Relaxed structures: KGaPH

The amount of As in KGaPH was varied, by putting it in place of one P atom in cells of 36, 24 and 16 atoms. In each cell the atoms and the lattice relaxed.

KGaPH (P3m1), relaxed in HSE06:
{"group": "P3m1", "cell": {"a": 3.926, "c": 6.052}, "sites": [["Ga", "1b", "1/3", "2/3", 0.4789], ["H", "1b", "1/3", "2/3", 0.2071], ["K", "1a", 0, 0, 0.0013], ["P", "1c", "2/3", "1/3", 0.6061]]}

KGaPH (P3m1), relaxed in PBEsol:
{"group": "P3m1", "cell": {"a": 3.906, "c": 5.919}, "sites": [["Ga", "1b", "1/3", "2/3", 0.4783], ["H", "1b", "1/3", "2/3", 0.201], ["K", "1a", 0, 0, 0.0055], ["P", "1c", "2/3", "1/3", 0.6087]]}

KGaPH (P3m1), relaxed in r2SCAN+D3(BJ)-ATM:
{"group": "P3m1", "cell": {"a": 3.911, "c": 5.894}, "sites": [["Ga", "1b", "1/3", "2/3", 0.4778], ["H", "1b", "1/3", "2/3", 0.2017], ["K", "1a", 0, 0, 0.0075], ["P", "1c", "2/3", "1/3", 0.6064]]}

KGaPH (P3m1), relaxed in HISS:
{"group": "P3m1", "cell": {"a": 3.902, "c": 6.025}, "sites": [["Ga", "1b", "1/3", "2/3", 0.4789], ["H", "1b", "1/3", "2/3", 0.2081], ["K", "1a", 0, 0, 0.0025], ["P", "1c", "2/3", "1/3", 0.604]]}

As substituting for P in KGaPH (P3m1), 11.1% As, relaxed in HSE06:
{"group": "R3m", "cell": {"a": 11.822, "c": 18.158}, "sites": [["As", "3a", 0, 0, 0.9802], ["Ga", "9b", 0.1049, 0.5524, 0.6032], ["Ga", "9b", 0.111, 0.2219, 0.6043], ["Ga", "9b", 0.111, 0.5555, 0.9373], ["H", "9b", 0.1062, 0.5531, 0.5126], ["H", "9b", 0.1108, 0.5554, 0.8467], ["H", "9b", 0.1108, 0.2216, 0.5137], ["K", "9b", 0.2218, 0.1109, 0.7795], ["K", "9b", 0.2221, 0.1111, 0.1116], ["K", "9b", 0.2222, 0.1111, 0.4447], ["P", "3a", 0, 0, 0.3127], ["P", "3a", 0, 0, 0.647], ["P", "18c", 0.0011, 0.3334, 0.3132]]}

As substituting for P in KGaPH (P3m1), 11.1% As, relaxed in PBEsol:
{"group": "R3m", "cell": {"a": 11.762, "c": 17.752}, "sites": [["As", "3a", 0, 0, 0.9816], ["Ga", "9b", 0.1051, 0.5525, 0.603], ["Ga", "9b", 0.1109, 0.5555, 0.9371], ["Ga", "9b", 0.1109, 0.2219, 0.6041], ["H", "9b", 0.107, 0.5535, 0.5106], ["H", "9b", 0.1108, 0.5554, 0.8446], ["H", "9b", 0.1108, 0.2216, 0.5116], ["K", "9b", 0.2218, 0.1109, 0.781], ["K", "9b", 0.2222, 0.1111, 0.446], ["K", "9b", 0.2222, 0.4444, 0.7799], ["P", "3a", 0, 0, 0.3134], ["P", "3a", 0, 0, 0.6479], ["P", "18c", 0.0011, 0.3334, 0.314]]}

As substituting for P in KGaPH (P3m1), 11.1% As, relaxed in r2SCAN:
{"group": "R3m", "cell": {"a": 11.815, "c": 17.9}, "sites": [["As", "3a", 0, 0, 0.3136], ["Ga", "9b", 0.1051, 0.5525, 0.9362], ["Ga", "9b", 0.111, 0.2219, 0.9373], ["Ga", "9b", 0.111, 0.5555, 0.2704], ["H", "9b", 0.1066, 0.5533, 0.8451], ["H", "9b", 0.1108, 0.2217, 0.8461], ["H", "9b", 0.1109, 0.5554, 0.1791], ["K", "9b", 0.2217, 0.1109, 0.1143], ["K", "9b", 0.2221, 0.111, 0.4463], ["K", "9b", 0.2222, 0.1111, 0.7795], ["P", "3a", 0, 0, 0.6458], ["P", "3a", 0, 0, 0.9801], ["P", "18c", 0, 0.3344, 0.3129]]}

As substituting for P in KGaPH (P3m1), 11.1% As, relaxed in r2SCAN+D3(BJ)-ATM:
{"group": "R3m", "cell": {"a": 11.778, "c": 17.676}, "sites": [["As", "3a", 0, 0, 0.3137], ["Ga", "9b", 0.105, 0.5525, 0.9361], ["Ga", "9b", 0.111, 0.2219, 0.9373], ["Ga", "9b", 0.111, 0.5555, 0.2703], ["H", "9b", 0.1065, 0.5533, 0.8441], ["H", "9b", 0.1109, 0.2217, 0.8452], ["H", "9b", 0.1109, 0.5554, 0.1782], ["K", "9b", 0.2217, 0.1108, 0.115], ["K", "9b", 0.2219, 0.1109, 0.4469], ["K", "9b", 0.2222, 0.1111, 0.7802], ["P", "3a", 0, 0, 0.6461], ["P", "3a", 0, 0, 0.9804], ["P", "18c", 0.0011, 0.3333, 0.6466]]}

As substituting for P in KGaPH (P3m1), 11.1% As, relaxed in HISS:
{"group": "R3m", "cell": {"a": 11.753, "c": 18.066}, "sites": [["As", "3a", 0, 0, 0.9797], ["Ga", "9b", 0.1051, 0.5525, 0.6031], ["Ga", "9b", 0.111, 0.222, 0.6042], ["Ga", "9b", 0.111, 0.5555, 0.9373], ["H", "9b", 0.1064, 0.5532, 0.5129], ["H", "9b", 0.1109, 0.5554, 0.847], ["H", "9b", 0.1109, 0.2218, 0.5139], ["K", "9b", 0.2218, 0.1109, 0.7799], ["K", "9b", 0.2222, 0.1111, 0.112], ["K", "9b", 0.2222, 0.1111, 0.4452], ["P", "3a", 0, 0, 0.3121], ["P", "3a", 0, 0, 0.6463], ["P", "18c", 0, 0.3344, 0.9792]]}

As substituting for P in KGaPH (P3m1), 16.7% As, relaxed in HSE06:
{"group": "P31m", "cell": {"a": 6.838, "c": 12.103}, "sites": [["As", "1a", 0, 0, 0.6961], ["Ga", "3c", 0, 0.3331, 0.26], ["Ga", "3c", 0, 0.3426, 0.7623], ["H", "3c", 0, 0.3317, 0.3959], ["H", "3c", 0, 0.342, 0.8981], ["K", "3c", 0, 0.6635, 0.4972], ["K", "3c", 0, 0.6706, 0.9996], ["P", "1a", 0, 0, 0.1969], ["P", "2b", "1/3", "2/3", 0.1972], ["P", "2b", "1/3", "2/3", 0.6966]]}

As substituting for P in KGaPH (P3m1), 16.7% As, relaxed in PBEsol:
{"group": "P31m", "cell": {"a": 6.803, "c": 11.831}, "sites": [["As", "1a", 0, 0, 0.3057], ["Ga", "3c", 0, 0.6574, 0.2373], ["Ga", "3c", 0, 0.667, 0.7397], ["H", "3c", 0, 0.6587, 0.0986], ["H", "3c", 0, 0.6691, 0.601], ["K", "3c", 0, 0.3292, 0.0026], ["K", "3c", 0, 0.337, 0.5051], ["P", "1a", 0, 0, 0.8045], ["P", "2b", "1/3", "2/3", 0.3046], ["P", "2b", "1/3", "2/3", 0.804]]}

As substituting for P in KGaPH (P3m1), 16.7% As, relaxed in r2SCAN:
{"group": "P31m", "cell": {"a": 6.834, "c": 11.929}, "sites": [["As", "1a", 0, 0, 0.696], ["Ga", "3c", 0, 0.333, 0.2605], ["Ga", "3c", 0, 0.3424, 0.7627], ["H", "3c", 0, 0.3313, 0.3974], ["H", "3c", 0, 0.3415, 0.8994], ["K", "3c", 0, 0.6633, 0.4951], ["K", "3c", 0, 0.6708, 0.9974], ["P", "1a", 0, 0, 0.1972], ["P", "2b", "1/3", "2/3", 0.1976], ["P", "2b", "1/3", "2/3", 0.6969]]}

As substituting for P in KGaPH (P3m1), 16.7% As, relaxed in r2SCAN+D3(BJ)-ATM:
{"group": "P31m", "cell": {"a": 6.813, "c": 11.778}, "sites": [["As", "1a", 0, 0, 0.3044], ["Ga", "3c", 0, 0.6576, 0.2372], ["Ga", "3c", 0, 0.667, 0.7394], ["H", "3c", 0, 0.6583, 0.0991], ["H", "3c", 0, 0.6687, 0.6012], ["K", "3c", 0, 0.3289, 0.0036], ["K", "3c", 0, 0.3367, 0.506], ["P", "1a", 0, 0, 0.8032], ["P", "2b", "1/3", "2/3", 0.3037], ["P", "2b", "1/3", "2/3", 0.8028]]}

As substituting for P in KGaPH (P3m1), 16.7% As, relaxed in HISS:
{"group": "P31m", "cell": {"a": 6.799, "c": 12.036}, "sites": [["As", "1a", 0, 0, 0.6971], ["Ga", "3c", 0, 0.3331, 0.2601], ["Ga", "3c", 0, 0.3426, 0.7622], ["H", "3c", 0, 0.3318, 0.3956], ["H", "3c", 0, 0.342, 0.8976], ["K", "3c", 0, 0.6636, 0.4965], ["K", "3c", 0, 0.6706, 0.999], ["P", "1a", 0, 0, 0.198], ["P", "2b", "1/3", "2/3", 0.1983], ["P", "2b", "1/3", "2/3", 0.6974]]}

As substituting for P in KGaPH (P3m1), 25% As, relaxed in HSE06:
16
Lattice="-1.9807 -3.428 -6.051 1.9784 3.4294 -6.051 7.9189 -0.0004 0.0015" pbc="T T T"
K 3.953 0.003 -12.08
K 7.922 0.018 -12.046
Ga 1.978 -1.192 -9.219
Ga 5.938 -1.142 -9.201
As 1.973 1.146 -8.416
P 5.94 1.145 -8.437
K 3.972 -0.008 -6.075
K 7.906 -0.013 -5.995
H 2.022 -1.121 -4.812
H 5.895 -1.118 -4.811
H 3.961 2.238 -4.812
H 7.916 2.287 -4.794
Ga 2.022 -1.118 -3.168
Ga 5.894 -1.117 -3.167
P 1.979 1.143 -2.383
P 5.938 1.14 -2.386

As substituting for P in KGaPH (P3m1), 25% As, relaxed in PBEsol:
16
Lattice="-1.9708 -3.4109 -5.9136 1.9685 3.4122 -5.9136 7.8792 -0.0003 0.0016" pbc="T T T"
K 3.933 0.004 -11.78
K 7.883 0.019 -11.744
Ga 1.968 -1.186 -9.014
Ga 5.908 -1.137 -8.997
As 1.963 1.141 -8.205
P 5.91 1.139 -8.23
K 3.953 -0.008 -5.913
K 7.866 -0.014 -5.83
H 2.009 -1.116 -4.741
H 5.869 -1.114 -4.74
H 3.941 2.23 -4.741
H 7.876 2.276 -4.724
Ga 2.012 -1.112 -3.1
Ga 5.864 -1.111 -3.099
P 1.969 1.138 -2.314
P 5.909 1.134 -2.317

As substituting for P in KGaPH (P3m1), 25% As, relaxed in r2SCAN:
16
Lattice="-1.9794 -3.426 -5.9632 1.9773 3.4272 -5.9632 7.9139 -0.0003 0.0014" pbc="T T T"
K 3.95 0.004 -11.877
K 7.918 0.018 -11.848
Ga 1.976 -1.191 -9.09
Ga 5.934 -1.142 -9.073
As 1.972 1.146 -8.295
P 5.936 1.145 -8.318
K 3.97 -0.008 -5.966
K 7.901 -0.013 -5.884
H 2.019 -1.12 -4.759
H 5.893 -1.118 -4.758
H 3.957 2.238 -4.759
H 7.912 2.285 -4.742
Ga 2.02 -1.117 -3.127
Ga 5.891 -1.117 -3.126
P 1.978 1.142 -2.35
P 5.934 1.139 -2.355

As substituting for P in KGaPH (P3m1), 25% As, relaxed in r2SCAN+D3(BJ)-ATM:
16
Lattice="-1.9731 -3.4156 -5.8874 1.9714 3.4165 -5.8874 7.8895 -0.0003 0.0011" pbc="T T T"
K 3.938 0.004 -11.713
K 7.894 0.018 -11.685
Ga 1.971 -1.187 -8.976
Ga 5.917 -1.139 -8.96
As 1.966 1.142 -8.184
P 5.918 1.141 -8.207
K 3.958 -0.008 -5.876
K 7.877 -0.014 -5.798
H 2.011 -1.117 -4.715
H 5.877 -1.116 -4.714
H 3.945 2.233 -4.715
H 7.888 2.278 -4.699
Ga 2.014 -1.114 -3.089
Ga 5.873 -1.114 -3.088
P 1.972 1.139 -2.315
P 5.916 1.136 -2.32

As substituting for P in KGaPH (P3m1), 25% As, relaxed in HISS:
16
Lattice="-1.9679 -3.408 -6.0227 1.9675 3.4083 -6.0227 7.872 -0.0006 0.0003" pbc="T T T"
K 3.931 0.002 -12.016
K 7.877 0.016 -11.985
Ga 1.968 -1.185 -9.177
Ga 5.904 -1.137 -9.16
As 1.964 1.138 -8.389
P 5.906 1.137 -8.41
K 3.949 -0.008 -6.039
K 7.86 -0.013 -5.963
H 2.009 -1.115 -4.784
H 5.862 -1.112 -4.783
H 3.938 2.225 -4.784
H 7.87 2.273 -4.768
Ga 2.01 -1.112 -3.154
Ga 5.86 -1.111 -3.153
P 1.968 1.136 -2.384
P 5.904 1.133 -2.387
